Relaxed structures: Cmcm Zr3AlN(010) on Fm-3m Cu(111)

2 cells of Zr3AlN(010) on 11 of Cu(111), with [100] along [2-31]; the film is strained by +3.1% and −2.5% in the plane and +0.1% along its normal. The learned potential PET-MAD placed the film on the substrate, for up to three pairs of terminations. DFT then relaxed up to 6 Å on each side of the interface, with the rest of the substrate held and the rest of the film rigid, and the same atoms of each slab alone.

The interface (8 Al, 66 Cu, 8 N and 24 Zr atoms), relaxed in r2SCAN+rVV10:
106
Lattice="-1.262 6.5574 0 -8.8338 -2.1858 0 0 0 35.84" pbc="T T F"
Cu -7.571 -1.462 6.724
Cu -8.833 0.724 6.724
Cu -6.309 0.724 6.724
Cu -3.785 0.724 6.724
Cu -1.261 0.724 6.724
Cu -7.571 2.909 6.724
Cu -5.047 2.909 6.724
Cu -2.523 2.909 6.724
Cu -6.309 5.095 6.724
Cu -3.785 5.095 6.724
Cu -1.261 5.095 6.724
Cu -8.834 -0.734 8.751
Cu -6.31 -0.734 8.751
Cu -3.786 -0.734 8.751
Cu -7.572 1.452 8.751
Cu -5.048 1.452 8.751
Cu -2.524 1.452 8.751
Cu -8.834 3.638 8.751
Cu -6.31 3.638 8.751
Cu -3.786 3.638 8.751
Cu -1.262 3.638 8.751
Cu -2.524 5.824 8.751
Cu -8.829 -2.184 10.784
Cu -7.567 0.002 10.784
Cu -5.043 0.002 10.784
Cu -2.519 0.002 10.784
Cu -8.829 2.188 10.784
Cu -6.305 2.188 10.784
Cu -3.781 2.188 10.784
Cu -1.257 2.188 10.784
Cu -7.567 4.374 10.784
Cu -5.043 4.374 10.784
Cu -2.519 4.374 10.784
Cu -7.599 -1.467 12.823
Cu -6.305 0.756 12.816
Cu -3.784 0.756 12.837
Cu -7.593 2.928 12.82
Cu -5.042 2.916 12.825
Cu -2.499 2.891 12.835
Cu -6.294 5.106 12.791
Cu -3.766 5.101 12.823
Cu -8.844 0.721 12.853
Cu -1.277 0.697 12.862
Cu -1.272 5.082 12.898
Cu -6.29 -0.742 14.746
Cu -3.758 -0.681 14.798
Cu -7.573 1.499 14.838
Cu -6.318 3.632 14.819
Cu -3.722 3.625 14.809
Cu -8.892 -0.777 14.887
Cu -5.045 1.5 14.929
Cu -8.858 3.638 14.938
Cu -2.501 1.43 14.975
Cu -1.292 3.588 14.992
Cu -2.53 5.784 15.047
Cu -4.982 4.405 16.648
Cu -7.517 -0.019 16.655
Cu -5.059 -0.031 16.829
Cu -8.837 2.07 16.941
Cu -7.469 4.413 16.879
Cu -3.696 2.324 16.968
Cu -2.563 0.016 17.144
Cu -10.007 4.38 17.132
Cu -6.282 2.195 17.242
Cu -1.22 2.111 17.327
Cu -2.486 4.464 17.386
Zr -7.675 0.07 19.163
Zr -4.371 0.947 19.18
Zr -8.282 3.362 19.185
Zr -4.98 4.236 19.159
Zr -1.274 -0.026 19.805
Zr -1.909 3.237 19.853
N -7.883 -1.678 20.538
N -3.509 -0.574 20.533
N -8.518 1.592 20.531
N -4.134 2.717 20.528
Zr -5.695 -1.126 21.229
Zr -6.325 2.154 21.206
Zr -8.641 -0.14 21.983
Zr -3.373 1.168 21.981
Zr -9.28 3.138 21.984
Zr -4.011 4.448 21.98
Al -1.28 -0.033 23.497
Al -6.01 0.521 23.469
Al -1.91 3.246 23.494
Al -6.642 3.786 23.469
Zr -7.558 -1.588 24.844
Zr -3.832 -0.662 24.845
Zr -8.189 1.691 24.844
Zr -4.463 2.617 24.845
Zr -1.59 1.607 25.817
Zr -2.221 4.886 25.817
N -8.22 -0.049 26.313
N -3.797 1.078 26.313
N -8.851 3.23 26.313
N -4.428 4.356 26.313
Zr -6.011 0.514 26.752
Zr -6.642 3.792 26.752
Zr -8.26 -1.788 27.781
Zr -3.128 -0.463 27.78
Zr -8.891 1.49 27.781
Zr -3.759 2.815 27.78
Al -5.698 -1.119 29.031
Al -6.329 2.159 29.031
Al -1.596 1.604 29.17
Al -2.227 4.882 29.17

The strained slab of Cmcm Zr3AlN(010) alone (8 Al, 8 N and 24 Zr atoms), relaxed in r2SCAN+rVV10:
40
Lattice="-1.262 6.5574 0 -8.8338 -2.1858 0 0 0 23.04" pbc="T T F"
Zr -7.69 0.085 6.553
Zr -4.337 0.947 6.553
Zr -8.321 3.363 6.553
Zr -4.968 4.226 6.553
Zr -1.281 -0.031 7.409
Zr -1.912 3.248 7.409
N -7.875 -1.68 7.865
N -3.52 -0.567 7.865
N -8.506 1.599 7.865
N -4.151 2.712 7.865
Zr -5.697 -1.123 8.494
Zr -6.328 2.155 8.494
Zr -8.604 -0.137 9.354
Zr -3.421 1.168 9.353
Zr -9.235 3.142 9.354
Zr -4.052 4.447 9.353
Al -1.28 -0.031 10.805
Al -6.012 0.516 10.792
Al -1.911 3.248 10.805
Al -6.643 3.795 10.792
Zr -7.56 -1.586 12.184
Zr -3.834 -0.66 12.185
Zr -8.191 1.693 12.184
Zr -4.465 2.619 12.185
Zr -1.592 1.609 13.157
Zr -2.223 4.888 13.157
N -8.222 -0.047 13.653
N -3.798 1.08 13.653
N -8.853 3.232 13.653
N -4.429 4.358 13.653
Zr -6.013 0.516 14.092
Zr -6.644 3.795 14.092
Zr -8.262 -1.786 15.121
Zr -3.13 -0.461 15.12
Zr -8.893 1.492 15.121
Zr -3.761 2.817 15.12
Al -5.7 -1.118 16.371
Al -6.331 2.161 16.371
Al -1.597 1.606 16.51
Al -2.228 4.884 16.51

The interface (8 Al, 66 Cu, 8 N and 24 Zr atoms), relaxed in r2SCAN+rVV10:
106
Lattice="-1.262 6.5574 0 -8.8338 -2.1858 0 0 0 35.84" pbc="T T F"
Cu -7.571 -1.462 6.521
Cu -8.833 0.724 6.521
Cu -6.309 0.724 6.521
Cu -3.785 0.724 6.521
Cu -1.261 0.724 6.521
Cu -7.571 2.909 6.521
Cu -5.047 2.909 6.521
Cu -2.523 2.909 6.521
Cu -6.309 5.095 6.521
Cu -3.785 5.095 6.521
Cu -1.261 5.095 6.521
Cu -8.834 -0.734 8.549
Cu -6.31 -0.734 8.549
Cu -3.786 -0.734 8.549
Cu -7.572 1.452 8.549
Cu -5.048 1.452 8.549
Cu -2.524 1.452 8.549
Cu -8.834 3.638 8.549
Cu -6.31 3.638 8.549
Cu -3.786 3.638 8.549
Cu -1.262 3.638 8.549
Cu -2.524 5.824 8.549
Cu -8.829 -2.184 10.582
Cu -7.567 0.002 10.582
Cu -5.043 0.002 10.582
Cu -2.519 0.002 10.582
Cu -8.829 2.188 10.582
Cu -6.305 2.188 10.582
Cu -3.781 2.188 10.582
Cu -1.257 2.188 10.582
Cu -7.567 4.374 10.582
Cu -5.043 4.374 10.582
Cu -2.519 4.374 10.582
Cu -7.574 -1.444 12.621
Cu -6.282 0.713 12.624
Cu -3.789 0.676 12.639
Cu -1.25 0.733 12.599
Cu -8.834 0.775 12.59
Cu -7.568 2.941 12.626
Cu -2.545 2.909 12.626
Cu -6.285 5.064 12.625
Cu -1.267 5.125 12.616
Cu -5.024 2.873 12.714
Cu -3.781 5.053 12.68
Cu -6.259 -0.814 14.629
Cu -8.817 -0.577 14.604
Cu -2.531 1.427 14.576
Cu -7.479 1.473 14.588
Cu -1.342 3.7 14.61
Cu -3.79 -0.853 14.75
Cu -6.286 3.61 14.716
Cu -8.882 3.666 14.7
Cu -2.558 5.869 14.664
Cu -4.975 1.317 14.808
Cu -3.811 3.532 14.999
Cu -8.769 1.907 16.537
Cu -7.135 0.009 16.643
Cu -0.231 0.431 16.588
Cu -1.869 2.428 16.64
Cu -2.789 0.203 16.661
Cu -6.202 2.222 16.684
Cu -7.598 4.23 16.802
Cu -2.651 4.743 16.862
Cu -5.129 4.479 17.248
Cu -4.925 0.069 17.689
Cu -4.066 2.328 17.696
Al -8.913 0.095 18.18
Al -9.525 3.346 18.211
Zr -1.728 0.174 19.191
Zr -7.234 2.178 19.189
Zr -6.703 -1.099 19.303
Zr -2.278 3.449 19.321
Zr -4.485 1.179 20.247
Zr -5.115 4.454 20.152
N -6.667 0.633 20.746
N -7.272 3.902 20.717
N -2.958 5.012 20.724
N -2.306 1.714 20.75
Zr -8.902 0.082 21.201
Zr -9.532 3.362 21.189
Zr -5.999 -0.914 22.195
Zr -2.331 -0.02 22.169
Zr -6.64 2.372 22.166
Zr -2.974 3.266 22.202
Al -8.587 -1.558 23.56
Al -4.485 1.177 23.629
Al -9.218 1.721 23.56
Al -5.116 4.456 23.629
Zr -7.053 0.539 25.012
Zr -1.924 1.81 25.011
Zr -7.684 3.818 25.012
Zr -2.555 5.088 25.011
Zr -4.169 -0.465 25.963
Zr -4.8 2.814 25.963
N -6.364 -0.999 26.471
N -1.976 0.07 26.467
N -6.995 2.279 26.471
N -2.607 3.349 26.467
Zr -8.59 -1.559 26.896
Zr -9.221 1.72 26.896
Zr -6.328 0.742 27.921
Zr -2.648 1.607 27.92
Zr -6.959 4.021 27.921
Zr -3.279 4.885 27.92
Al -4.173 -0.466 29.383
Al -4.804 2.813 29.383

The strained slab of Cmcm Zr3AlN(010) alone (8 Al, 8 N and 24 Zr atoms), relaxed in r2SCAN+rVV10:
40
Lattice="-1.262 6.5574 0 -8.8338 -2.1858 0 0 0 25.6" pbc="T T F"
Al -8.88 0.002 7.059
Al -9.534 3.444 7.059
Zr -6.706 -1.111 8.493
Zr -1.614 0.185 8.492
Zr -7.41 2.147 8.483
Zr -2.172 3.485 8.482
Zr -4.477 1.186 9.556
Zr -5.106 4.446 9.556
N -6.681 0.624 9.909
N -2.272 1.741 9.907
N -7.311 3.891 9.909
N -2.902 5.007 9.907
Zr -8.892 0.074 10.409
Zr -9.525 3.371 10.409
Zr -6.003 -0.91 11.416
Zr -2.318 -0.016 11.415
Zr -6.64 2.366 11.41
Zr -2.943 3.266 11.409
Al -8.577 -1.557 12.768
Al -4.475 1.178 12.838
Al -9.208 1.722 12.768
Al -5.106 4.457 12.838
Zr -7.042 0.54 14.221
Zr -1.913 1.811 14.219
Zr -7.673 3.818 14.221
Zr -2.544 5.089 14.219
Zr -4.159 -0.464 15.171
Zr -4.79 2.815 15.171
N -6.354 -0.998 15.679
N -1.965 0.071 15.676
N -6.984 2.281 15.679
N -2.596 3.35 15.676
Zr -8.579 -1.558 16.104
Zr -9.21 1.721 16.104
Zr -6.318 0.743 17.13
Zr -2.638 1.608 17.128
Zr -6.949 4.022 17.13
Zr -3.269 4.886 17.128
Al -4.163 -0.465 18.592
Al -4.794 2.814 18.592

The interface (8 Al, 66 Cu, 8 N and 24 Zr atoms), relaxed in r2SCAN+rVV10:
106
Lattice="-1.262 6.5574 0 -8.8338 -2.1858 0 0 0 35.84" pbc="T T F"
Cu -7.571 -1.462 7.041
Cu -8.833 0.724 7.041
Cu -6.309 0.724 7.041
Cu -3.785 0.724 7.041
Cu -1.261 0.724 7.041
Cu -7.571 2.909 7.041
Cu -5.047 2.909 7.041
Cu -2.523 2.909 7.041
Cu -6.309 5.095 7.041
Cu -3.785 5.095 7.041
Cu -1.261 5.095 7.041
Cu -8.834 -0.734 9.068
Cu -6.31 -0.734 9.068
Cu -3.786 -0.734 9.068
Cu -7.572 1.452 9.068
Cu -5.048 1.452 9.068
Cu -2.524 1.452 9.068
Cu -8.834 3.638 9.068
Cu -6.31 3.638 9.068
Cu -3.786 3.638 9.068
Cu -1.262 3.638 9.068
Cu -2.524 5.824 9.068
Cu -8.829 -2.184 11.101
Cu -7.567 0.002 11.101
Cu -5.043 0.002 11.101
Cu -2.519 0.002 11.101
Cu -8.829 2.188 11.101
Cu -6.305 2.188 11.101
Cu -3.781 2.188 11.101
Cu -1.257 2.188 11.101
Cu -7.567 4.374 11.101
Cu -5.043 4.374 11.101
Cu -2.519 4.374 11.101
Cu -7.571 -1.455 13.126
Cu -6.298 0.734 13.142
Cu -1.268 0.719 13.149
Cu -6.297 5.097 13.15
Cu -1.258 5.098 13.141
Cu -8.83 0.732 13.15
Cu -3.789 0.732 13.154
Cu -7.553 2.923 13.151
Cu -5.039 2.917 13.181
Cu -2.534 2.915 13.165
Cu -3.792 5.087 13.172
Cu -6.309 -0.735 15.15
Cu -8.818 3.655 15.149
Cu -8.841 -0.736 15.161
Cu -3.795 -0.696 15.214
Cu -2.51 1.435 15.196
Cu -7.525 1.473 15.177
Cu -5.06 1.477 15.236
Cu -1.287 3.62 15.185
Cu -6.295 3.652 15.247
Cu -2.516 5.769 15.189
Cu -3.788 3.635 15.317
Cu -8.842 2.192 17.102
Cu -2.363 -0.069 17.228
Cu -7.579 0.01 17.163
Cu -0.012 -0.004 17.173
Cu -5.232 0.057 17.25
Cu -3.719 1.993 17.276
Cu -1.243 2.144 17.274
Cu -7.616 4.417 17.258
Cu -5.146 4.556 17.29
Cu -6.334 2.306 17.541
Cu -2.51 4.254 17.544
Al -3.778 0.024 19.078
Al -8.627 0.807 19.105
Al -4.402 3.288 19.095
Al -9.023 3.596 19.107
Zr -6.029 1.203 20.257
Zr -2.206 2.114 20.273
Zr -6.606 4.479 20.262
Zr -2.786 5.388 20.256
Zr -8.192 -1.075 21.326
Zr -8.822 2.204 21.495
N -5.99 -0.526 21.729
N -1.559 0.561 21.733
N -6.596 2.756 21.767
N -2.213 3.841 21.769
Zr -3.775 0.018 22.214
Zr -4.405 3.297 22.212
Zr -6.602 1.015 23.232
Zr -1.569 2.281 23.228
Zr -7.24 4.315 23.225
Zr -2.208 5.58 23.233
Al -8.189 -1.072 24.571
Al -4.09 1.657 24.618
Al -8.82 2.206 24.571
Al -4.721 4.936 24.618
Zr -5.604 -0.427 26.066
Zr -1.947 0.462 26.068
Zr -6.235 2.852 26.066
Zr -2.578 3.741 26.068
Zr -8.505 0.565 26.846
Zr -9.136 3.844 26.846
N -6.37 1.11 27.545
N -1.809 2.206 27.546
N -7.001 4.389 27.545
N -2.44 5.484 27.546
Zr -4.093 1.656 28.009
Zr -4.724 4.934 28.009
Zr -6.565 -0.658 28.882
Zr -0.992 0.695 28.883
Zr -7.196 2.621 28.882
Zr -1.623 3.974 28.883

The strained slab of Cmcm Zr3AlN(010) alone (8 Al, 8 N and 24 Zr atoms), relaxed in r2SCAN+rVV10:
40
Lattice="-1.262 6.5574 0 -8.8338 -2.1858 0 0 0 23.04" pbc="T T F"
Al -3.763 0.029 6.499
Al -4.394 3.312 6.497
Al -8.507 0.593 6.73
Al -9.117 3.843 6.73
Zr -5.904 1.241 7.916
Zr -2.26 2.099 7.922
Zr -6.53 4.52 7.921
Zr -2.884 5.378 7.919
Zr -8.181 -1.061 8.955
Zr -8.811 2.217 8.972
N -5.963 -0.504 9.362
N -1.563 0.567 9.364
N -6.593 2.775 9.365
N -2.196 3.845 9.367
Zr -3.763 0.031 9.898
Zr -4.394 3.31 9.897
Zr -6.622 1.033 10.848
Zr -7.253 4.314 10.85
Zr -1.535 2.306 10.851
Zr -2.167 5.588 10.85
Al -8.179 -1.06 12.199
Al -4.079 1.669 12.246
Al -8.81 2.219 12.199
Al -4.71 4.948 12.246
Zr -5.594 -0.414 13.694
Zr -1.937 0.474 13.696
Zr -6.225 2.864 13.694
Zr -2.568 3.753 13.696
Zr -8.494 0.578 14.474
Zr -9.125 3.857 14.474
N -6.36 1.123 15.174
N -1.798 2.218 15.174
N -6.991 4.402 15.174
N -2.429 5.497 15.174
Zr -4.082 1.668 15.637
Zr -4.713 4.947 15.637
Zr -6.554 -0.645 16.511
Zr -0.981 0.708 16.511
Zr -7.186 2.633 16.511
Zr -1.612 3.987 16.511
